Relaxed crystal structures

Ca6SnS8 (Fm-3m), relaxed in HSE06:
{"group": "Fm-3m", "cell": {"a": 11.337}, "sites": [["Ca", "24d", 0, 0.25, 0.25], ["Sn", "4a", 0, 0, 0], ["S", "8c", 0.25, 0.25, 0.25], ["S", "24e", 0.2282, 0, 0]]}

Mg6HfS8 (Fm-3m), relaxed in HSE06:
{"group": "Fm-3m", "cell": {"a": 10.418}, "sites": [["Mg", "24d", 0, 0.25, 0.25], ["Hf", "4a", 0, 0, 0], ["S", "8c", 0.25, 0.25, 0.25], ["S", "24e", 0.2442, 0, 0]]}

Mg6ZrS8 (Fm-3m), relaxed in HSE06:
{"group": "Fm-3m", "cell": {"a": 10.427}, "sites": [["Mg", "24d", 0, 0.25, 0.25], ["Zr", "4a", 0, 0, 0], ["S", "8c", 0.25, 0.25, 0.25], ["S", "24e", 0.2452, 0, 0]]}

Li6MgCl8 (Fm-3m), relaxed in HSE06:
{"group": "Fm-3m", "cell": {"a": 10.285}, "sites": [["Li", "24d", 0, 0.25, 0.25], ["Mg", "4a", 0, 0, 0], ["Cl", "8c", 0.25, 0.25, 0.25], ["Cl", "24e", 0.2415, 0, 0]]}

Mg6SnS8 (Fm-3m), relaxed in HSE06:
{"group": "Fm-3m", "cell": {"a": 10.428}, "sites": [["Mg", "24d", 0, 0.25, 0.25], ["Sn", "4a", 0, 0, 0], ["S", "8c", 0.25, 0.25, 0.25], ["S", "24e", 0.2435, 0, 0]]}

Mg6GeSe2S6 (Fm-3m), relaxed in HSE06:
{"group": "Fm-3m", "cell": {"a": 10.517}, "sites": [["Mg", "24d", 0, 0.25, 0.25], ["Ge", "4a", 0, 0, 0], ["Se", "8c", 0.25, 0.25, 0.25], ["S", "24e", 0.2306, 0, 0]]}

Mg6ZrS8 (Cmmm), relaxed in HSE06:
{"group": "Cmmm", "cell": {"a": 10.47, "b": 7.377, "c": 7.304}, "sites": [["Zr", "2a", 0, 0, 0], ["Mg", "2d", 0, 0, 0.5], ["Mg", "2c", 0.5, 0, 0.5], ["Mg", "8m", 0.25, 0.25, 0.2498], ["S", "4g", 0.2432, 0, 0], ["S", "4h", 0.2563, 0, 0.5], ["S", "8n", 0, 0.2423, 0.252]]}

Mg6ZrS8 (P-3m1), relaxed in HSE06:
{"group": "P-3m1", "cell": {"a": 7.274, "c": 6.164}, "sites": [["Zr", "1a", 0, 0, 0], ["Mg", "3e", 0.5, 0, 0], ["Mg", "3f", 0.5, 0, 0.5], ["S", "6i", 0.1677, 0.8323, 0.2375], ["S", "2d", "1/3", "2/3", 0.7335]]}
